Relaxed structures: Fm-3m CaTe(100) on F-43m GaP(110)

6 cells of CaTe(100) on 6 of GaP(110), with [011] along [1-1-1]; the film is strained by +4.7% and −1.3% in the plane and −0.4% along its normal. The learned potential PET-MAD placed the film on the substrate, for up to three pairs of terminations. DFT then relaxed up to 6 Å on each side of the interface, with the rest of the substrate held and the rest of the film rigid, and the same atoms of each slab alone.

The interface (36 Ca, 60 Ga, 60 P and 36 Te atoms), relaxed in r2SCAN+rVV10:
192
Lattice="7.6854 5.4344 0 -7.6854 10.8689 0 0 0 50.4" pbc="T T F"
P -0.006 1.202 6.921
P -3.849 6.637 6.921
P -0.006 6.637 6.921
P 3.837 6.637 6.921
P -3.849 12.071 6.921
P -0.006 12.071 6.921
Ga 1.916 2.338 7.521
Ga -1.927 7.773 7.521
Ga 1.915 7.773 7.521
Ga 5.758 7.773 7.521
Ga -1.927 13.207 7.521
Ga 1.916 13.207 7.521
Ga -0.001 0.001 8.971
Ga -3.843 5.435 8.971
Ga 0 5.435 8.971
Ga 3.842 5.435 8.971
Ga -3.843 10.87 8.971
Ga 0 10.87 8.971
P -1.923 4.078 9.057
P 1.919 4.078 9.057
P 5.762 4.078 9.057
P -5.766 9.512 9.057
P -1.923 9.512 9.057
P 1.919 9.512 9.057
P -0.001 1.336 10.948
P -3.843 6.77 10.948
P -0.001 6.77 10.948
P 3.842 6.77 10.948
P -3.843 12.204 10.948
P -0.001 12.204 10.948
Ga 1.922 2.704 10.985
Ga -1.92 8.138 10.985
Ga 1.922 8.138 10.985
Ga 5.765 8.138 10.985
Ga -1.92 13.572 10.985
Ga 1.922 13.572 10.985
Ga 0 0 12.884
P -1.921 4.076 12.884
P 1.921 4.076 12.884
P 5.764 4.076 12.884
Ga -3.843 5.434 12.884
Ga 0 5.434 12.884
Ga 3.843 5.434 12.884
P -5.764 9.51 12.884
P -1.921 9.51 12.884
P 1.921 9.51 12.884
Ga -3.843 10.869 12.884
Ga 0 10.869 12.884
P 0 1.359 14.805
Ga -1.921 2.717 14.805
Ga 1.921 2.717 14.805
P -3.843 6.793 14.805
P 0 6.793 14.805
P 3.843 6.793 14.805
Ga -5.764 8.152 14.805
Ga -1.921 8.152 14.805
Ga 1.921 8.152 14.805
P -3.843 12.227 14.805
P 0 12.227 14.805
Ga -1.921 13.586 14.805
Ga 0 0 16.727
P -1.921 4.076 16.727
P 1.921 4.076 16.727
P 5.764 4.076 16.727
Ga -3.843 5.434 16.727
Ga 0 5.434 16.727
Ga 3.843 5.434 16.727
P -5.764 9.51 16.727
P -1.921 9.51 16.727
P 1.921 9.51 16.727
Ga -3.843 10.869 16.727
Ga 0 10.869 16.727
P 0 1.359 18.648
Ga -1.921 2.717 18.648
Ga 1.921 2.717 18.648
P -3.843 6.793 18.648
P 0 6.793 18.648
P 3.843 6.793 18.648
Ga -5.764 8.152 18.648
Ga -1.921 8.152 18.648
Ga 1.921 8.152 18.648
P -3.843 12.227 18.648
P 0 12.227 18.648
Ga -1.921 13.586 18.648
Ga 0.015 10.848 20.537
Ga -3.855 10.851 20.545
P -1.919 4.07 20.579
P 1.913 4.053 20.581
P 5.762 4.085 20.553
Ga 0.003 5.43 20.585
Ga 3.827 5.429 20.551
P -5.761 9.48 20.607
P -1.926 9.503 20.557
P 1.928 9.48 20.592
Ga -7.673 10.868 20.574
Ga 3.838 10.863 20.57
P 0.004 12.274 22.43
P -0.002 1.36 22.526
Ga -1.898 2.746 22.543
P -3.824 6.78 22.537
P -0.018 6.771 22.525
P 3.86 6.822 22.47
Ga -1.888 8.166 22.504
P -3.859 12.24 22.454
Ga -1.943 13.582 22.465
Ga 1.915 2.758 22.578
Ga 1.882 8.126 22.555
Ga -5.744 8.158 22.601
Ga 3.855 5.046 23.944
Ga -0.018 10.548 23.931
Ga -3.802 10.558 24.041
Ga 3.847 10.445 24.081
Ga -0.06 15.948 24.114
Ga -0.017 5.336 24.405
P -1.89 9.357 24.533
P -1.961 14.681 24.529
P -1.877 3.901 24.585
P 1.917 4.015 24.56
P -5.744 9.444 24.629
P 1.853 9.374 24.574
Te -0.186 6.259 27.033
Ca -0.895 3.046 27.531
Ca 0.497 9.385 27.504
Te 1.03 12.476 27.51
Te 6.256 5.399 27.585
Ca -2.138 13.074 27.609
Te 2.37 2.503 27.711
Ca 3.02 5.679 27.687
Ca -3.475 6.716 27.735
Te 3.654 8.925 27.723
Ca -5.928 10.222 27.676
Te -2.792 9.875 27.752
Te -0.824 3.084 30.742
Te 0.422 9.314 30.726
Ca 1.045 12.499 30.734
Ca 2.36 2.531 30.793
Ca 6.233 5.333 30.77
Te 2.976 5.736 30.766
Ca -0.194 6.194 30.819
Te -3.374 6.661 30.783
Ca 3.641 8.914 30.797
Ca -2.764 9.868 30.819
Te -5.988 10.222 30.806
Te -2.102 13.041 30.772
Te 2.36 2.575 33.934
Ca -0.842 3.028 33.934
Te 6.203 5.293 33.934
Ca 3.001 5.746 33.934
Te -0.202 6.198 33.934
Ca -3.404 6.651 33.934
Te 3.641 8.916 33.934
Ca 0.439 9.368 33.934
Te -2.763 9.821 33.934
Ca -5.966 10.274 33.934
Te 1.079 12.539 33.934
Ca -2.123 12.991 33.934
Ca 2.36 2.575 37.101
Te -0.842 3.028 37.101
Ca 6.203 5.293 37.101
Te 3.001 5.746 37.101
Ca -0.202 6.198 37.101
Te -3.404 6.651 37.101
Ca 3.641 8.916 37.101
Te 0.439 9.368 37.101
Ca -2.763 9.821 37.101
Te -5.966 10.274 37.101
Ca 1.079 12.539 37.101
Te -2.123 12.991 37.101
Te 2.368 2.578 40.24
Te 6.21 5.295 40.24
Te -0.194 6.201 40.24
Te 3.649 8.918 40.24
Te -2.756 9.824 40.24
Te 1.087 12.541 40.24
Ca -0.83 3.033 40.288
Ca 3.013 5.75 40.288
Ca -3.392 6.656 40.288
Ca 0.451 9.373 40.288
Ca -5.954 10.279 40.288
Ca -2.111 12.996 40.288
Ca 2.366 2.574 43.318
Ca 6.208 5.292 43.318
Ca -0.196 6.197 43.318
Ca 3.647 8.915 43.318
Ca -2.758 9.82 43.318
Ca 1.085 12.537 43.318
Te -0.84 3.026 43.476
Te 3.003 5.743 43.476
Te -3.402 6.649 43.476
Te 0.441 9.366 43.476
Te -5.964 10.272 43.476
Te -2.121 12.989 43.476

The strained slab of Fm-3m CaTe(100) alone (36 Ca and 36 Te atoms), relaxed in r2SCAN+rVV10:
72
Lattice="7.6854 5.4344 0 -7.6854 10.8689 0 0 0 30.24" pbc="T T F"
Te 2.362 2.578 7.164
Te 6.205 5.298 7.162
Te -0.202 6.198 7.165
Te 3.641 8.916 7.165
Te -2.76 9.823 7.162
Te 1.081 12.542 7.164
Ca -0.842 3.02 7.326
Ca 3.001 5.745 7.325
Ca -3.401 6.652 7.325
Ca 0.442 9.368 7.325
Ca -5.962 10.275 7.325
Ca -2.12 12.99 7.323
Ca 2.361 2.576 10.348
Ca 6.202 5.293 10.347
Ca -0.202 6.197 10.348
Ca 3.64 8.915 10.349
Ca -2.764 9.82 10.348
Ca 1.079 12.54 10.348
Te -0.844 3.029 10.4
Te 2.999 5.745 10.399
Te -3.405 6.651 10.399
Te 0.437 9.369 10.4
Te -5.966 10.276 10.399
Te -2.123 12.993 10.397
Te 2.356 2.576 13.536
Ca -0.847 3.029 13.536
Te 6.198 5.293 13.536
Ca 2.996 5.746 13.536
Te -0.206 6.199 13.536
Ca -3.409 6.652 13.536
Te 3.636 8.916 13.536
Ca 0.434 9.369 13.536
Te -2.768 9.822 13.536
Ca -5.97 10.275 13.536
Te 1.075 12.539 13.536
Ca -2.128 12.992 13.536
Ca 2.356 2.576 16.704
Te -0.847 3.029 16.704
Ca 6.198 5.293 16.704
Te 2.996 5.746 16.704
Ca -0.206 6.199 16.704
Te -3.409 6.652 16.704
Ca 3.636 8.916 16.704
Te 0.434 9.369 16.704
Ca -2.768 9.822 16.704
Te -5.97 10.275 16.704
Ca 1.075 12.539 16.704
Te -2.128 12.992 16.704
Te 2.363 2.579 19.842
Te 6.206 5.296 19.842
Te -0.199 6.202 19.842
Te 3.644 8.919 19.842
Te -2.761 9.825 19.842
Te 1.082 12.542 19.842
Ca -0.835 3.033 19.89
Ca 3.008 5.751 19.89
Ca -3.397 6.656 19.89
Ca 0.446 9.374 19.89
Ca -5.959 10.279 19.89
Ca -2.116 12.996 19.89
Ca 2.361 2.575 22.92
Ca 6.204 5.292 22.92
Ca -0.201 6.198 22.92
Ca 3.642 8.915 22.92
Ca -2.763 9.821 22.92
Ca 1.08 12.538 22.92
Te -0.845 3.027 23.079
Te 2.998 5.744 23.079
Te -3.407 6.649 23.079
Te 0.436 9.367 23.079
Te -5.969 10.272 23.079
Te -2.126 12.99 23.079
